Relaxed structures from a DFT study of an adlayer of CH3O on Ru(10-15)

They can include metastable forms and reference structures, such as a clean host or a free molecule. Learned potentials proposed many of the starting structures, and made any amorphous part.

A slab (CH3ORu80), relaxed in rev-vdW-DF2 with the first 40 atoms held:
85
Lattice="12.5651 0 0 -1.1695 10.7792 0 0 0 25" pbc="T T F"
Ru 6.883 0.747 6
Ru 6.591 3.442 6
Ru 6.299 6.136 6
Ru 6.006 8.831 6
Ru 0.308 0.034 6.134
Ru 0.016 2.728 6.134
Ru -0.276 5.423 6.134
Ru -0.569 8.118 6.134
Ru 4.544 1.856 6.803
Ru 4.252 4.551 6.803
Ru 3.96 7.246 6.803
Ru 3.667 9.941 6.803
Ru 10.535 1.143 6.937
Ru 10.242 3.838 6.937
Ru 9.95 6.533 6.937
Ru 9.657 9.227 6.937
Ru 2.498 0.271 7.607
Ru 2.205 2.966 7.607
Ru 1.913 5.661 7.607
Ru 1.621 8.355 7.607
Ru 8.196 2.252 7.741
Ru 7.903 4.947 7.741
Ru 7.611 7.642 7.741
Ru 7.318 10.337 7.741
Ru 0.159 1.381 8.411
Ru -0.134 4.075 8.411
Ru -0.426 6.77 8.411
Ru -0.718 9.465 8.411
Ru 6.149 0.667 8.544
Ru 5.857 3.362 8.544
Ru 5.564 6.057 8.544
Ru 5.272 8.752 8.544
Ru 10.385 2.49 9.214
Ru 10.092 5.185 9.214
Ru 9.8 7.88 9.214
Ru 9.508 10.574 9.214
Ru 3.81 1.777 9.348
Ru 3.518 4.471 9.348
Ru 3.225 7.166 9.348
Ru 2.933 9.861 9.348
Ru 8.347 0.904 10.01
Ru 8.052 3.601 10.014
Ru 7.762 6.297 10.01
Ru 7.471 8.99 10.009
Ru 1.768 0.19 10.112
Ru 1.472 2.886 10.111
Ru 1.182 5.583 10.111
Ru 0.891 8.275 10.111
Ru 5.995 2.006 10.804
Ru 5.701 4.718 10.804
Ru 5.421 7.402 10.79
Ru 5.128 10.103 10.789
Ru 11.972 1.297 10.932
Ru 11.673 3.993 10.932
Ru 11.386 6.691 10.934
Ru 11.09 9.384 10.936
Ru 3.633 3.121 11.602
Ru 3.931 0.437 11.661
Ru 9.62 2.406 11.745
Ru 9.327 5.104 11.747
Ru 3.348 5.806 11.661
Ru 9.049 7.799 11.738
Ru 3.05 8.51 11.655
Ru 8.756 10.491 11.738
Ru 1.578 1.533 12.318
Ru 1.28 4.228 12.318
Ru 0.993 6.926 12.324
Ru 0.704 9.615 12.323
Ru 7.544 0.826 12.478
Ru 7.302 3.519 12.452
Ru 6.961 6.203 12.477
Ru 6.675 8.905 12.466
Ru 11.885 2.651 13.078
Ru 11.594 5.348 13.077
Ru 11.31 8.044 13.081
Ru 11.016 10.741 13.079
Ru 4.741 7.32 13.22
Ru 4.447 10.037 13.22
Ru 5.308 1.864 13.288
Ru 4.999 4.709 13.288
O 4.913 3.26 14.735
H 2.854 3.058 15.097
C 3.805 3.141 15.648
H 3.958 2.244 16.266
H 3.786 4.034 16.291

A slab (CH3ORu80), relaxed in rev-vdW-DF2 with the first 40 atoms held:
85
Lattice="12.5651 0 0 -1.1695 10.7792 0 0 0 25" pbc="T T F"
Ru 6.883 0.747 6
Ru 6.591 3.442 6
Ru 6.299 6.136 6
Ru 6.006 8.831 6
Ru 0.308 0.034 6.134
Ru 0.016 2.728 6.134
Ru -0.276 5.423 6.134
Ru -0.569 8.118 6.134
Ru 4.544 1.856 6.803
Ru 4.252 4.551 6.803
Ru 3.96 7.246 6.803
Ru 3.667 9.941 6.803
Ru 10.535 1.143 6.937
Ru 10.242 3.838 6.937
Ru 9.95 6.533 6.937
Ru 9.657 9.227 6.937
Ru 2.498 0.271 7.607
Ru 2.205 2.966 7.607
Ru 1.913 5.661 7.607
Ru 1.621 8.355 7.607
Ru 8.196 2.252 7.741
Ru 7.903 4.947 7.741
Ru 7.611 7.642 7.741
Ru 7.318 10.337 7.741
Ru 0.159 1.381 8.411
Ru -0.134 4.075 8.411
Ru -0.426 6.77 8.411
Ru -0.718 9.465 8.411
Ru 6.149 0.667 8.544
Ru 5.857 3.362 8.544
Ru 5.564 6.057 8.544
Ru 5.272 8.752 8.544
Ru 10.385 2.49 9.214
Ru 10.092 5.185 9.214
Ru 9.8 7.88 9.214
Ru 9.508 10.574 9.214
Ru 3.81 1.777 9.348
Ru 3.518 4.471 9.348
Ru 3.225 7.166 9.348
Ru 2.933 9.861 9.348
Ru 8.348 0.908 10.009
Ru 8.056 3.601 10.01
Ru 7.763 6.295 10.009
Ru 7.473 8.99 10.012
Ru 1.766 0.197 10.111
Ru 1.474 2.88 10.119
Ru 1.18 5.585 10.119
Ru 0.89 8.27 10.111
Ru 6.005 2.016 10.793
Ru 5.707 4.71 10.797
Ru 5.419 7.404 10.794
Ru 5.122 10.099 10.797
Ru 11.968 1.298 10.946
Ru 11.673 3.993 10.935
Ru 11.383 6.688 10.946
Ru 11.106 9.385 10.939
Ru 3.925 0.428 11.65
Ru 3.637 3.124 11.643
Ru 3.345 5.814 11.644
Ru 3.049 8.507 11.647
Ru 9.628 2.404 11.743
Ru 9.334 5.107 11.742
Ru 9.051 7.794 11.722
Ru 8.758 10.498 11.721
Ru 1.551 1.521 12.337
Ru 1.286 4.228 12.322
Ru 0.966 6.928 12.337
Ru 0.749 9.624 12.296
Ru 7.551 0.819 12.469
Ru 7.257 3.515 12.472
Ru 6.967 6.211 12.47
Ru 6.668 8.905 12.473
Ru 11.885 2.671 13.087
Ru 11.597 5.33 13.086
Ru 11.309 8.08 13.126
Ru 11.027 10.703 13.127
Ru 5.321 1.941 13.228
Ru 5.031 4.636 13.232
Ru 4.738 7.33 13.228
Ru 4.448 10.027 13.232
O 10.768 9.348 14.675
H 8.705 9.162 14.989
C 9.648 9.229 15.56
H 9.772 8.321 16.17
H 9.619 10.113 16.215

A slab (CH3ORu80), relaxed in rev-vdW-DF2 with the first 40 atoms held:
85
Lattice="12.5651 0 0 -1.1695 10.7792 0 0 0 25" pbc="T T F"
Ru 6.883 0.747 6
Ru 6.591 3.442 6
Ru 6.299 6.136 6
Ru 6.006 8.831 6
Ru 0.308 0.034 6.134
Ru 0.016 2.728 6.134
Ru -0.276 5.423 6.134
Ru -0.569 8.118 6.134
Ru 4.544 1.856 6.803
Ru 4.252 4.551 6.803
Ru 3.96 7.246 6.803
Ru 3.667 9.941 6.803
Ru 10.535 1.143 6.937
Ru 10.242 3.838 6.937
Ru 9.95 6.533 6.937
Ru 9.657 9.227 6.937
Ru 2.498 0.271 7.607
Ru 2.205 2.966 7.607
Ru 1.913 5.661 7.607
Ru 1.621 8.355 7.607
Ru 8.196 2.252 7.741
Ru 7.903 4.947 7.741
Ru 7.611 7.642 7.741
Ru 7.318 10.337 7.741
Ru 0.159 1.381 8.411
Ru -0.134 4.075 8.411
Ru -0.426 6.77 8.411
Ru -0.718 9.465 8.411
Ru 6.149 0.667 8.544
Ru 5.857 3.362 8.544
Ru 5.564 6.057 8.544
Ru 5.272 8.752 8.544
Ru 10.385 2.49 9.214
Ru 10.092 5.185 9.214
Ru 9.8 7.88 9.214
Ru 9.508 10.574 9.214
Ru 3.81 1.777 9.348
Ru 3.518 4.471 9.348
Ru 3.225 7.166 9.348
Ru 2.933 9.861 9.348
Ru 8.348 0.904 10.011
Ru 8.053 3.601 10.008
Ru 7.763 6.297 10.01
Ru 7.473 8.991 10.009
Ru 1.766 0.19 10.11
Ru 1.475 2.886 10.113
Ru 1.181 5.582 10.11
Ru 0.89 8.276 10.112
Ru 5.993 2.004 10.801
Ru 5.699 4.719 10.8
Ru 5.419 7.403 10.791
Ru 5.127 10.102 10.79
Ru 11.972 1.297 10.933
Ru 11.672 3.993 10.934
Ru 11.386 6.69 10.934
Ru 11.09 9.384 10.935
Ru 3.638 3.121 11.607
Ru 3.933 0.43 11.656
Ru 9.623 2.405 11.743
Ru 9.329 5.105 11.746
Ru 3.348 5.813 11.656
Ru 9.047 7.798 11.74
Ru 3.049 8.51 11.652
Ru 8.755 10.492 11.74
Ru 1.583 1.535 12.317
Ru 1.285 4.228 12.316
Ru 0.993 6.925 12.323
Ru 0.703 9.615 12.323
Ru 7.305 3.52 12.445
Ru 7.533 0.826 12.478
Ru 6.951 6.2 12.479
Ru 6.675 8.905 12.467
Ru 11.89 2.651 13.079
Ru 11.596 5.349 13.078
Ru 11.309 8.044 13.08
Ru 11.015 10.741 13.079
Ru 4.743 7.329 13.225
Ru 4.451 10.027 13.224
Ru 5.322 1.891 13.286
Ru 5.017 4.685 13.285
O 5.073 3.277 14.786
H 6.941 3.512 15.716
C 5.881 3.362 15.972
H 5.766 2.427 16.541
H 5.524 4.208 16.578

A slab (CH3ORu80), relaxed in rev-vdW-DF2 with the first 40 atoms held:
85
Lattice="12.5651 0 0 -1.1695 10.7792 0 0 0 25" pbc="T T F"
Ru 6.883 0.747 6
Ru 6.591 3.442 6
Ru 6.299 6.136 6
Ru 6.006 8.831 6
Ru 0.308 0.034 6.134
Ru 0.016 2.728 6.134
Ru -0.276 5.423 6.134
Ru -0.569 8.118 6.134
Ru 4.544 1.856 6.803
Ru 4.252 4.551 6.803
Ru 3.96 7.246 6.803
Ru 3.667 9.941 6.803
Ru 10.535 1.143 6.937
Ru 10.242 3.838 6.937
Ru 9.95 6.533 6.937
Ru 9.657 9.227 6.937
Ru 2.498 0.271 7.607
Ru 2.205 2.966 7.607
Ru 1.913 5.661 7.607
Ru 1.621 8.355 7.607
Ru 8.196 2.252 7.741
Ru 7.903 4.947 7.741
Ru 7.611 7.642 7.741
Ru 7.318 10.337 7.741
Ru 0.159 1.381 8.411
Ru -0.134 4.075 8.411
Ru -0.426 6.77 8.411
Ru -0.718 9.465 8.411
Ru 6.149 0.667 8.544
Ru 5.857 3.362 8.544
Ru 5.564 6.057 8.544
Ru 5.272 8.752 8.544
Ru 10.385 2.49 9.214
Ru 10.092 5.185 9.214
Ru 9.8 7.88 9.214
Ru 9.508 10.574 9.214
Ru 3.81 1.777 9.348
Ru 3.518 4.471 9.348
Ru 3.225 7.166 9.348
Ru 2.933 9.861 9.348
Ru 8.347 0.904 10.01
Ru 8.052 3.601 10.014
Ru 7.762 6.297 10.01
Ru 7.471 8.991 10.01
Ru 1.768 0.19 10.112
Ru 1.472 2.886 10.111
Ru 1.182 5.583 10.112
Ru 0.891 8.275 10.111
Ru 5.995 2.006 10.804
Ru 5.701 4.718 10.804
Ru 5.421 7.402 10.789
Ru 5.128 10.103 10.789
Ru 11.972 1.297 10.932
Ru 11.673 3.993 10.932
Ru 11.386 6.691 10.934
Ru 11.09 9.384 10.936
Ru 3.633 3.121 11.602
Ru 3.931 0.437 11.661
Ru 9.62 2.406 11.745
Ru 9.327 5.104 11.747
Ru 3.348 5.806 11.661
Ru 9.049 7.799 11.738
Ru 3.05 8.51 11.655
Ru 8.756 10.491 11.738
Ru 1.578 1.533 12.318
Ru 1.28 4.228 12.318
Ru 0.993 6.926 12.324
Ru 0.704 9.615 12.323
Ru 7.544 0.826 12.478
Ru 7.302 3.519 12.452
Ru 6.961 6.203 12.477
Ru 6.675 8.905 12.467
Ru 11.886 2.651 13.078
Ru 11.595 5.348 13.077
Ru 11.31 8.044 13.081
Ru 11.016 10.741 13.079
Ru 4.741 7.32 13.22
Ru 4.447 10.037 13.22
Ru 5.308 1.864 13.289
Ru 4.999 4.709 13.289
O 4.918 3.26 14.737
H 2.86 3.066 15.108
C 3.814 3.141 15.655
H 3.965 2.239 16.266
H 3.804 4.029 16.304

A slab (CH3ORu80), relaxed in rev-vdW-DF2 with the first 40 atoms held:
85
Lattice="12.5651 0 0 -1.1695 10.7792 0 0 0 25" pbc="T T F"
Ru 6.883 0.747 6
Ru 6.591 3.442 6
Ru 6.299 6.136 6
Ru 6.006 8.831 6
Ru 0.308 0.034 6.134
Ru 0.016 2.728 6.134
Ru -0.276 5.423 6.134
Ru -0.569 8.118 6.134
Ru 4.544 1.856 6.803
Ru 4.252 4.551 6.803
Ru 3.96 7.246 6.803
Ru 3.667 9.941 6.803
Ru 10.535 1.143 6.937
Ru 10.242 3.838 6.937
Ru 9.95 6.533 6.937
Ru 9.657 9.227 6.937
Ru 2.498 0.271 7.607
Ru 2.205 2.966 7.607
Ru 1.913 5.661 7.607
Ru 1.621 8.355 7.607
Ru 8.196 2.252 7.741
Ru 7.903 4.947 7.741
Ru 7.611 7.642 7.741
Ru 7.318 10.337 7.741
Ru 0.159 1.381 8.411
Ru -0.134 4.075 8.411
Ru -0.426 6.77 8.411
Ru -0.718 9.465 8.411
Ru 6.149 0.667 8.544
Ru 5.857 3.362 8.544
Ru 5.564 6.057 8.544
Ru 5.272 8.752 8.544
Ru 10.385 2.49 9.214
Ru 10.092 5.185 9.214
Ru 9.8 7.88 9.214
Ru 9.508 10.574 9.214
Ru 3.81 1.777 9.348
Ru 3.518 4.471 9.348
Ru 3.225 7.166 9.348
Ru 2.933 9.861 9.348
Ru 8.352 0.906 10.014
Ru 8.056 3.602 10.008
Ru 7.763 6.296 10.009
Ru 7.471 8.99 10.008
Ru 1.766 0.186 10.11
Ru 1.473 2.89 10.11
Ru 1.181 5.577 10.118
Ru 0.888 8.279 10.118
Ru 6 2.015 10.797
Ru 5.712 4.711 10.793
Ru 5.416 7.406 10.796
Ru 5.127 10.099 10.795
Ru 11.977 1.3 10.94
Ru 11.671 4 10.936
Ru 11.38 6.688 10.935
Ru 11.087 9.376 10.937
Ru 3.929 0.422 11.646
Ru 3.634 3.125 11.649
Ru 3.339 5.816 11.646
Ru 3.047 8.509 11.648
Ru 9.634 2.414 11.724
Ru 9.336 5.099 11.739
Ru 9.043 7.802 11.739
Ru 8.759 10.487 11.725
Ru 1.634 1.54 12.297
Ru 1.259 4.209 12.333
Ru 0.99 6.922 12.323
Ru 0.672 9.628 12.333
Ru 7.548 0.821 12.473
Ru 7.258 3.515 12.469
Ru 6.963 6.21 12.472
Ru 6.674 8.904 12.47
Ru 12.196 0.003 13.131
Ru 11.914 2.613 13.132
Ru 11.59 5.355 13.085
Ru 11.3 8.035 13.085
Ru 5.324 1.942 13.231
Ru 5.028 4.636 13.228
Ru 4.734 7.33 13.23
Ru 4.446 10.024 13.229
O 11.93 1.296 14.731
H 1.226 1.513 15.663
C 0.161 1.382 15.915
H 0.034 0.458 16.499
H -0.183 2.24 16.512

A slab (C4H12O4Ru80), relaxed in rev-vdW-DF2 with the first 40 atoms held:
100
Lattice="12.5651 0 0 -1.1695 10.7792 0 0 0 25" pbc="T T F"
Ru 6.883 0.747 6
Ru 6.591 3.442 6
Ru 6.299 6.136 6
Ru 6.006 8.831 6
Ru 0.308 0.034 6.134
Ru 0.016 2.728 6.134
Ru -0.276 5.423 6.134
Ru -0.569 8.118 6.134
Ru 4.544 1.856 6.803
Ru 4.252 4.551 6.803
Ru 3.96 7.246 6.803
Ru 3.667 9.941 6.803
Ru 10.535 1.143 6.937
Ru 10.242 3.838 6.937
Ru 9.95 6.533 6.937
Ru 9.657 9.227 6.937
Ru 2.498 0.271 7.607
Ru 2.205 2.966 7.607
Ru 1.913 5.661 7.607
Ru 1.621 8.355 7.607
Ru 8.196 2.252 7.741
Ru 7.903 4.947 7.741
Ru 7.611 7.642 7.741
Ru 7.318 10.337 7.741
Ru 0.159 1.381 8.411
Ru -0.134 4.075 8.411
Ru -0.426 6.77 8.411
Ru -0.718 9.465 8.411
Ru 6.149 0.667 8.544
Ru 5.857 3.362 8.544
Ru 5.564 6.057 8.544
Ru 5.272 8.752 8.544
Ru 10.385 2.49 9.214
Ru 10.092 5.185 9.214
Ru 9.8 7.88 9.214
Ru 9.508 10.574 9.214
Ru 3.81 1.777 9.348
Ru 3.518 4.471 9.348
Ru 3.225 7.166 9.348
Ru 2.933 9.861 9.348
Ru 8.351 0.905 10.017
Ru 8.052 3.601 10.013
Ru 7.766 6.296 10.017
Ru 7.47 8.991 10.019
Ru 1.763 0.182 10.117
Ru 1.469 2.896 10.119
Ru 1.178 5.571 10.117
Ru 0.881 8.285 10.116
Ru 5.994 2.004 10.804
Ru 5.71 4.718 10.795
Ru 5.41 7.394 10.803
Ru 5.126 10.107 10.794
Ru 11.99 1.302 10.938
Ru 11.405 6.691 10.937
Ru 11.676 3.993 10.958
Ru 11.092 9.383 10.956
Ru 3.635 3.12 11.605
Ru 3.047 8.51 11.602
Ru 3.935 0.426 11.658
Ru 9.631 2.415 11.718
Ru 9.338 5.096 11.723
Ru 3.352 5.819 11.657
Ru 9.043 7.805 11.721
Ru 8.752 10.485 11.726
Ru 1.629 1.545 12.3
Ru 1.041 6.933 12.299
Ru 7.308 3.519 12.448
Ru 1.232 4.219 12.353
Ru 0.645 9.609 12.352
Ru 7.545 0.817 12.488
Ru 6.961 6.208 12.488
Ru 6.723 8.909 12.452
Ru 12.186 0.006 13.127
Ru 11.911 2.606 13.132
Ru 11.604 5.398 13.129
Ru 11.324 7.996 13.13
Ru 5.343 1.847 13.294
Ru 5.027 4.726 13.285
Ru 4.735 7.231 13.291
Ru 4.418 10.117 13.284
O 11.635 1.263 14.689
O 4.969 3.267 14.735
O 11.06 6.656 14.693
O 4.315 8.649 14.711
H 9.568 1.048 14.955
H 8.994 6.429 14.96
H 2.244 8.398 14.981
C 10.497 1.142 15.545
C 9.921 6.537 15.549
C 3.168 8.52 15.572
H 6.823 3.478 15.701
C 5.753 3.358 15.935
H 10.62 0.248 16.177
H 10.436 2.037 16.185
H 10.052 5.652 16.193
H 9.85 7.439 16.177
H 3.313 7.64 16.218
H 3.092 9.426 16.193
H 5.605 2.438 16.521
H 5.403 4.223 16.518

A slab (C4H12O4Ru80), relaxed in rev-vdW-DF2 with the first 40 atoms held:
100
Lattice="12.5651 0 0 -1.1695 10.7792 0 0 0 25" pbc="T T F"
Ru 6.883 0.747 6
Ru 6.591 3.442 6
Ru 6.299 6.136 6
Ru 6.006 8.831 6
Ru 0.308 0.034 6.134
Ru 0.016 2.728 6.134
Ru -0.276 5.423 6.134
Ru -0.569 8.118 6.134
Ru 4.544 1.856 6.803
Ru 4.252 4.551 6.803
Ru 3.96 7.246 6.803
Ru 3.667 9.941 6.803
Ru 10.535 1.143 6.937
Ru 10.242 3.838 6.937
Ru 9.95 6.533 6.937
Ru 9.657 9.227 6.937
Ru 2.498 0.271 7.607
Ru 2.205 2.966 7.607
Ru 1.913 5.661 7.607
Ru 1.621 8.355 7.607
Ru 8.196 2.252 7.741
Ru 7.903 4.947 7.741
Ru 7.611 7.642 7.741
Ru 7.318 10.337 7.741
Ru 0.159 1.381 8.411
Ru -0.134 4.075 8.411
Ru -0.426 6.77 8.411
Ru -0.718 9.465 8.411
Ru 6.149 0.667 8.544
Ru 5.857 3.362 8.544
Ru 5.564 6.057 8.544
Ru 5.272 8.752 8.544
Ru 10.385 2.49 9.214
Ru 10.092 5.185 9.214
Ru 9.8 7.88 9.214
Ru 9.508 10.574 9.214
Ru 3.81 1.777 9.348
Ru 3.518 4.471 9.348
Ru 3.225 7.166 9.348
Ru 2.933 9.861 9.348
Ru 8.35 0.906 10.018
Ru 8.053 3.601 10.019
Ru 7.765 6.296 10.018
Ru 7.468 8.991 10.019
Ru 1.764 0.182 10.118
Ru 1.467 2.896 10.117
Ru 1.179 5.572 10.118
Ru 0.882 8.285 10.117
Ru 5.996 2.005 10.802
Ru 5.712 4.718 10.794
Ru 5.411 7.395 10.802
Ru 5.127 10.107 10.794
Ru 11.989 1.302 10.938
Ru 11.404 6.691 10.938
Ru 11.677 3.993 10.956
Ru 11.092 9.383 10.956
Ru 3.632 3.12 11.604
Ru 3.048 8.51 11.604
Ru 3.934 0.426 11.66
Ru 9.628 2.416 11.72
Ru 9.336 5.095 11.725
Ru 3.349 5.816 11.66
Ru 9.043 7.805 11.72
Ru 8.751 10.485 11.725
Ru 1.625 1.542 12.3
Ru 1.041 6.932 12.3
Ru 1.229 4.221 12.354
Ru 0.644 9.611 12.354
Ru 7.551 0.818 12.489
Ru 7.308 3.519 12.451
Ru 6.966 6.208 12.489
Ru 6.724 8.909 12.451
Ru 12.186 0.007 13.128
Ru 11.909 2.606 13.131
Ru 11.602 5.397 13.128
Ru 11.324 7.996 13.131
Ru 5.319 1.84 13.288
Ru 5.004 4.728 13.281
Ru 4.734 7.23 13.288
Ru 4.419 10.118 13.281
O 11.635 1.265 14.69
O 4.905 3.26 14.711
O 11.05 6.655 14.69
O 4.321 8.649 14.711
H 9.567 1.042 14.946
H 8.982 6.433 14.947
H 2.836 3.026 14.995
H 2.251 8.415 14.995
C 10.492 1.145 15.541
C 9.908 6.535 15.541
C 3.765 3.136 15.58
C 3.18 8.525 15.58
H 10.615 0.255 16.179
H 10.421 2.044 16.173
H 3.908 2.252 16.221
H 3.703 4.039 16.207
H 10.031 5.645 16.179
H 9.838 7.434 16.174
H 3.323 7.641 16.22
H 3.118 9.428 16.207

A slab (C4H12O4Ru80), relaxed in rev-vdW-DF2 with the first 40 atoms held:
100
Lattice="12.5651 0 0 -1.1695 10.7792 0 0 0 25" pbc="T T F"
Ru 6.883 0.747 6
Ru 6.591 3.442 6
Ru 6.299 6.136 6
Ru 6.006 8.831 6
Ru 0.308 0.034 6.134
Ru 0.016 2.728 6.134
Ru -0.276 5.423 6.134
Ru -0.569 8.118 6.134
Ru 4.544 1.856 6.803
Ru 4.252 4.551 6.803
Ru 3.96 7.246 6.803
Ru 3.667 9.941 6.803
Ru 10.535 1.143 6.937
Ru 10.242 3.838 6.937
Ru 9.95 6.533 6.937
Ru 9.657 9.227 6.937
Ru 2.498 0.271 7.607
Ru 2.205 2.966 7.607
Ru 1.913 5.661 7.607
Ru 1.621 8.355 7.607
Ru 8.196 2.252 7.741
Ru 7.903 4.947 7.741
Ru 7.611 7.642 7.741
Ru 7.318 10.337 7.741
Ru 0.159 1.381 8.411
Ru -0.134 4.075 8.411
Ru -0.426 6.77 8.411
Ru -0.718 9.465 8.411
Ru 6.149 0.667 8.544
Ru 5.857 3.362 8.544
Ru 5.564 6.057 8.544
Ru 5.272 8.752 8.544
Ru 10.385 2.49 9.214
Ru 10.092 5.185 9.214
Ru 9.8 7.88 9.214
Ru 9.508 10.574 9.214
Ru 3.81 1.777 9.348
Ru 3.518 4.471 9.348
Ru 3.225 7.166 9.348
Ru 2.933 9.861 9.348
Ru 8.348 0.906 10.02
Ru 8.057 3.601 10.015
Ru 7.761 6.296 10.015
Ru 7.472 8.992 10.015
Ru 1.761 0.181 10.116
Ru 1.468 2.896 10.116
Ru 1.179 5.57 10.119
Ru 0.884 8.285 10.116
Ru 5.992 2.024 10.802
Ru 5.711 4.702 10.795
Ru 5.407 7.414 10.803
Ru 5.127 10.091 10.794
Ru 11.981 1.301 10.939
Ru 11.396 6.691 10.94
Ru 11.686 3.995 10.956
Ru 11.101 9.384 10.955
Ru 3.925 0.428 11.601
Ru 3.344 5.817 11.602
Ru 9.627 2.416 11.722
Ru 3.643 3.119 11.659
Ru 9.338 5.096 11.721
Ru 9.043 7.805 11.72
Ru 3.058 8.511 11.66
Ru 8.751 10.486 11.723
Ru 1.622 1.536 12.298
Ru 1.04 6.925 12.298
Ru 1.232 4.225 12.353
Ru 0.646 9.614 12.353
Ru 7.597 0.826 12.455
Ru 7.259 3.517 12.483
Ru 7.012 6.216 12.451
Ru 6.674 8.907 12.484
Ru 12.189 0.007 13.13
Ru 11.906 2.608 13.129
Ru 11.607 5.397 13.13
Ru 11.323 7.999 13.128
Ru 5.299 2.041 13.29
Ru 5.046 4.547 13.285
Ru 4.738 7.429 13.293
Ru 4.44 9.93 13.283
O 5.204 0.565 14.712
O 11.616 1.259 14.684
O 4.659 5.959 14.73
O 11.034 6.651 14.686
H 9.546 1.041 14.927
H 8.97 6.401 14.922
H 3.129 0.368 14.985
C 10.469 1.136 15.527
C 9.887 6.527 15.526
C 4.058 0.442 15.575
H 6.491 6.152 15.739
C 5.415 6.035 15.948
H 9.794 7.436 16.143
H 10.585 0.242 16.161
H 4.014 1.328 16.226
H 10.397 2.032 16.165
H 10.016 5.649 16.181
H 3.008 10.316 16.189
H 5.25 5.111 16.523
H 5.058 6.898 16.531

A slab (C4H12O4Ru80), relaxed in rev-vdW-DF2 with the first 40 atoms held:
100
Lattice="12.5651 0 0 -1.1695 10.7792 0 0 0 25" pbc="T T F"
Ru 6.883 0.747 6
Ru 6.591 3.442 6
Ru 6.299 6.136 6
Ru 6.006 8.831 6
Ru 0.308 0.034 6.134
Ru 0.016 2.728 6.134
Ru -0.276 5.423 6.134
Ru -0.569 8.118 6.134
Ru 4.544 1.856 6.803
Ru 4.252 4.551 6.803
Ru 3.96 7.246 6.803
Ru 3.667 9.941 6.803
Ru 10.535 1.143 6.937
Ru 10.242 3.838 6.937
Ru 9.95 6.533 6.937
Ru 9.657 9.227 6.937
Ru 2.498 0.271 7.607
Ru 2.205 2.966 7.607
Ru 1.913 5.661 7.607
Ru 1.621 8.355 7.607
Ru 8.196 2.252 7.741
Ru 7.903 4.947 7.741
Ru 7.611 7.642 7.741
Ru 7.318 10.337 7.741
Ru 0.159 1.381 8.411
Ru -0.134 4.075 8.411
Ru -0.426 6.77 8.411
Ru -0.718 9.465 8.411
Ru 6.149 0.667 8.544
Ru 5.857 3.362 8.544
Ru 5.564 6.057 8.544
Ru 5.272 8.752 8.544
Ru 10.385 2.49 9.214
Ru 10.092 5.185 9.214
Ru 9.8 7.88 9.214
Ru 9.508 10.574 9.214
Ru 3.81 1.777 9.348
Ru 3.518 4.471 9.348
Ru 3.225 7.166 9.348
Ru 2.933 9.861 9.348
Ru 8.347 0.906 10.014
Ru 8.06 3.6 10.017
Ru 7.762 6.296 10.014
Ru 7.475 8.99 10.017
Ru 1.761 0.201 10.118
Ru 1.469 2.876 10.117
Ru 1.176 5.591 10.118
Ru 0.884 8.266 10.117
Ru 6.001 2.024 10.796
Ru 5.699 4.698 10.805
Ru 5.416 7.413 10.796
Ru 5.115 10.088 10.805
Ru 11.698 3.996 10.938
Ru 11.113 9.386 10.938
Ru 11.969 1.298 10.958
Ru 11.384 6.688 10.959
Ru 3.928 0.425 11.605
Ru 3.343 5.815 11.605
Ru 9.632 2.401 11.724
Ru 3.644 3.124 11.653
Ru 9.338 5.11 11.719
Ru 9.047 7.791 11.724
Ru 3.059 8.513 11.653
Ru 8.753 10.499 11.719
Ru 1.336 4.24 12.299
Ru 0.752 9.63 12.299
Ru 7.598 0.824 12.45
Ru 1.525 1.524 12.351
Ru 7.013 6.214 12.45
Ru 0.94 6.913 12.351
Ru 7.247 3.512 12.487
Ru 6.663 8.902 12.487
Ru 11.895 2.702 13.128
Ru 11.619 5.301 13.131
Ru 11.31 8.092 13.128
Ru 11.034 10.691 13.131
Ru 5.317 2.027 13.287
Ru 5.049 4.545 13.296
Ru 4.733 7.417 13.287
Ru 4.465 9.935 13.296
O 5.255 0.572 14.738
O 11.345 3.958 14.691
O 4.668 5.961 14.737
O 10.76 9.35 14.691
H 9.279 3.741 14.96
H 8.694 9.134 14.96
C 10.209 3.838 15.548
C 9.624 9.232 15.548
H 7.101 0.782 15.719
H 6.512 6.171 15.722
C 6.029 0.661 15.944
C 5.439 6.051 15.945
H 10.335 2.946 16.183
H 10.147 4.734 16.186
H 9.749 8.341 16.185
H 9.562 10.13 16.183
H 5.673 1.527 16.525
H 5.285 5.131 16.53
H 5.083 6.916 16.525
H 4.706 10.521 16.529
